Relaxed crystal structures

La2MgReO6 (P21/c), relaxed in r2SCAN:
{"group": "P2_1/c", "cell": {"a": 5.6, "b": 5.671, "c": 9.729, "beta": 125.25}, "sites": [["La", "4e", 0.2584, 0.0409, 0.7495], ["Mg", "2a", 0, 0, 0], ["Re", "2d", 0.5, 0, 0.5], ["O", "4e", 0.1685, 0.022, 0.2524], ["O", "4e", 0.2565, 0.7068, 0.0446], ["O", "4e", 0.3392, 0.2125, 0.0452]]}

La2FeIrO6 (P21/c), relaxed in r2SCAN:
{"group": "P2_1/c", "cell": {"a": 5.564, "b": 5.656, "c": 9.661, "beta": 125.15}, "sites": [["La", "4e", 0.2596, 0.0469, 0.75], ["Fe", "2a", 0, 0, 0], ["Ir", "2d", 0.5, 0, 0.5], ["O", "4e", 0.1634, 0.0181, 0.2466], ["O", "4e", 0.2476, 0.7106, 0.0444], ["O", "4e", 0.3354, 0.2048, 0.044]]}

La2NiTiO6 (P21/c), relaxed in r2SCAN:
{"group": "P2_1/c", "cell": {"a": 5.544, "b": 5.57, "c": 9.599, "beta": 125.25}, "sites": [["La", "4e", 0.2557, 0.0342, 0.7492], ["Ni", "2a", 0, 0, 0], ["Ti", "2d", 0.5, 0, 0.5], ["O", "4e", 0.1807, 0.016, 0.2565], ["O", "4e", 0.2611, 0.7082, 0.0394], ["O", "4e", 0.3338, 0.2203, 0.041]]}

La2CuGaO6 (P21/c), relaxed in r2SCAN:
{"group": "P2_1/c", "cell": {"a": 5.526, "b": 5.479, "c": 9.536, "beta": 125.45}, "sites": [["La", "4e", 0.2547, 0.0209, 0.7497], ["Cu", "2a", 0, 0, 0], ["Ga", "2d", 0.5, 0, 0.5], ["O", "4e", 0.1816, 0.0075, 0.2509], ["O", "4e", 0.2652, 0.7258, 0.0371], ["O", "4e", 0.3108, 0.2279, 0.0374]]}

La2CuScO6 (P21/c), relaxed in r2SCAN:
{"group": "P2_1/c", "cell": {"a": 5.594, "b": 5.636, "c": 9.721, "beta": 125.4}, "sites": [["La", "4e", 0.2576, 0.037, 0.7492], ["Cu", "2a", 0, 0, 0], ["Sc", "2d", 0.5, 0, 0.5], ["O", "4e", 0.1628, 0.0191, 0.2447], ["O", "4e", 0.2502, 0.7163, 0.0437], ["O", "4e", 0.3262, 0.2076, 0.0439]]}

La2CuInO6 (P21/c), relaxed in r2SCAN:
{"group": "P2_1/c", "cell": {"a": 5.627, "b": 5.735, "c": 9.824, "beta": 125.41}, "sites": [["La", "4e", 0.2612, 0.0463, 0.7495], ["Cu", "2a", 0, 0, 0], ["In", "2d", 0.5, 0, 0.5], ["O", "4e", 0.1479, 0.0274, 0.2403], ["O", "4e", 0.2476, 0.715, 0.0508], ["O", "4e", 0.3328, 0.1989, 0.0482]]}

La2TiVO6 (P21/c), relaxed in r2SCAN:
{"group": "P2_1/c", "cell": {"a": 5.559, "b": 5.604, "c": 9.636, "beta": 125.13}, "sites": [["La", "4e", 0.2557, 0.0363, 0.7496], ["V", "2a", 0, 0, 0], ["Ti", "2d", 0.5, 0, 0.5], ["O", "4e", 0.1827, 0.016, 0.2556], ["O", "4e", 0.2556, 0.706, 0.038], ["O", "4e", 0.3344, 0.2173, 0.0394]]}

La2TiVO6 (R-3), relaxed in r2SCAN:
{"group": "R-3", "cell": {"a": 5.609, "c": 13.445}, "sites": [["La", "6c", 0, 0, 0.2496], ["V", "3a", 0, 0, 0], ["Ti", "3b", 0, 0, 0.5], ["O", "18f", 0.5635, 0.9914, 0.249]]}

PbLa2NiO6 (P21/c), relaxed in r2SCAN:
{"group": "P2_1/c", "cell": {"a": 5.675, "b": 5.88, "c": 9.966, "beta": 125.42}, "sites": [["La", "4e", 0.2649, 0.0554, 0.7493], ["Ni", "2a", 0, 0, 0], ["Pb", "2d", 0.5, 0, 0.5], ["O", "4e", 0.1375, 0.0366, 0.2425], ["O", "4e", 0.2478, 0.7057, 0.0557], ["O", "4e", 0.3498, 0.1956, 0.0545]]}

La2CuGaO6 (C2/m), relaxed in r2SCAN:
{"group": "I2/m", "cell": {"a": 5.545, "b": 5.461, "c": 7.745, "beta": 90.08}, "sites": [["La", "4i", 0.4948, 0, 0.2504], ["Cu", "2a", 0, 0, 0], ["Ga", "2c", 0, 0, 0.5], ["O", "4i", 0.9279, 0, 0.2509], ["O", "8j", 0.2506, 0.251, 0.0392]]}

La2CuGaO6 (I4/m), relaxed in r2SCAN:
{"group": "I4/m", "cell": {"a": 5.457, "c": 7.84}, "sites": [["La", "4d", 0, 0.5, 0.25], ["Cu", "2a", 0, 0, 0], ["Ga", "2b", 0, 0, 0.5], ["O", "4e", 0, 0, 0.2505], ["O", "8h", 0.3007, 0.201, 0]]}

La2NiPdO6 (P21/c), relaxed in r2SCAN:
{"group": "P2_1/c", "cell": {"a": 5.556, "b": 5.6, "c": 9.633, "beta": 125.31}, "sites": [["La", "4e", 0.2584, 0.0434, 0.7494], ["Ni", "2a", 0, 0, 0], ["Pd", "2d", 0.5, 0, 0.5], ["O", "4e", 0.1683, 0.0156, 0.2495], ["O", "4e", 0.253, 0.7105, 0.0434], ["O", "4e", 0.3336, 0.2103, 0.0435]]}
